Relaxed crystal structures

KCdSn (P63/mmc), relaxed in r2SCAN+rVV10:
{"group": "P6_3/mmc", "cell": {"a": 4.916, "c": 9.596}, "sites": [["K", "2a", 0, 0, 0], ["Cd", "2d", "1/3", "2/3", 0.75], ["Sn", "2c", "1/3", "2/3", 0.25]]}

K5CdAs2 (P-3m1), relaxed in r2SCAN+rVV10:
{"group": "P-3m1", "cell": {"a": 5.781, "c": 11.661}, "sites": [["Cd", "1a", 0, 0, 0], ["As", "2c", 0, 0, 0.2134], ["K", "2d", "1/3", "2/3", 0.1425], ["K", "2d", "1/3", "2/3", 0.7166], ["K", "1b", 0, 0, 0.5]]}

BaCd4As3 (R-3m), relaxed in r2SCAN:
{"group": "R-3m", "cell": {"a": 4.699, "c": 33.351}, "sites": [["Ba", "3a", 0, 0, 0], ["As", "3b", 0, 0, 0.5], ["As", "6c", 0, 0, 0.2733], ["Cd", "6c", 0, 0, 0.4144], ["Cd", "6c", 0, 0, 0.1908]]}

NaCd3Sn (I4/mmm), relaxed in r2SCAN:
{"group": "I4/mmm", "cell": {"a": 4.479, "c": 24.659}, "sites": [["Cd", "2a", 0, 0, 0], ["Cd", "2b", 0, 0, 0.5], ["Cd", "8g", 0, 0.5, 0.0883], ["Sn", "4e", 0, 0, 0.1659], ["Na", "4e", 0, 0, 0.2988]]}

BaCdSnAs (P4/nmm), relaxed in r2SCAN:
{"group": "P4/nmm", "origin": 1, "cell": {"a": 4.396, "c": 12.448}, "sites": [["Sn", "2a", 0, 0, 0], ["Cd", "2b", 0, 0, 0.5], ["Ba", "2c", 0, 0.5, 0.2379], ["As", "2c", 0, 0.5, 0.6373]]}

ThSnAs (P4/nmm), relaxed in r2SCAN+rVV10:
{"group": "P4/nmm", "origin": 1, "cell": {"a": 4.227, "c": 8.766}, "sites": [["Sn", "2a", 0, 0, 0], ["Th", "2c", 0, 0.5, 0.3067], ["As", "2c", 0, 0.5, 0.6473]]}

Li11Cd7Sn2As8 (P-4m2), relaxed in r2SCAN+rVV10:
{"group": "P-4m2", "cell": {"a": 4.374, "c": 29.651}, "sites": [["Cd", "1a", 0, 0, 0], ["Li", "1b", 0.5, 0.5, 0], ["As", "2g", 0, 0.5, 0.053], ["Cd", "2f", 0.5, 0.5, 0.1064], ["Li", "2e", 0, 0, 0.1066], ["As", "2g", 0, 0.5, 0.8408], ["Cd", "2e", 0, 0, 0.2131], ["Li", "2f", 0.5, 0.5, 0.2131], ["As", "2g", 0, 0.5, 0.265], ["Cd", "2f", 0.5, 0.5, 0.3189], ["Li", "2e", 0, 0, 0.3214], ["As", "2g", 0, 0.5, 0.6276], ["Li", "2f", 0.5, 0.5, 0.4202], ["Li", "2e", 0, 0, 0.419], ["Sn", "2g", 0, 0.5, 0.4944]]}

KCd6As4 (R-3m), relaxed in r2SCAN:
{"group": "R-3m", "cell": {"a": 4.613, "c": 46.704}, "sites": [["K", "3a", 0, 0, 0], ["As", "6c", 0, 0, 0.3807], ["As", "6c", 0, 0, 0.2064], ["Cd", "6c", 0, 0, 0.2759], ["Cd", "6c", 0, 0, 0.4376], ["Cd", "6c", 0, 0, 0.1461]]}

K4Cd6As5 (I4/mmm), relaxed in r2SCAN:
{"group": "I4/mmm", "cell": {"a": 4.691, "c": 37.292}, "sites": [["As", "2a", 0, 0, 0], ["Cd", "8g", 0, 0.5, 0.0418], ["As", "4e", 0, 0, 0.4164], ["K", "4e", 0, 0, 0.1147], ["K", "4e", 0, 0, 0.3216], ["As", "4e", 0, 0, 0.2076], ["Cd", "4d", 0, 0.5, 0.25]]}

Ra2Cd6As5 (R-3m), relaxed in r2SCAN+rVV10:
{"group": "R-3m", "cell": {"a": 4.632, "c": 57.687}, "sites": [["As", "3a", 0, 0, 0], ["Cd", "6c", 0, 0, 0.3185], ["Cd", "6c", 0, 0, 0.0498], ["As", "6c", 0, 0, 0.2711], ["Ra", "6c", 0, 0, 0.4327], ["As", "6c", 0, 0, 0.1356], ["Cd", "6c", 0, 0, 0.184]]}
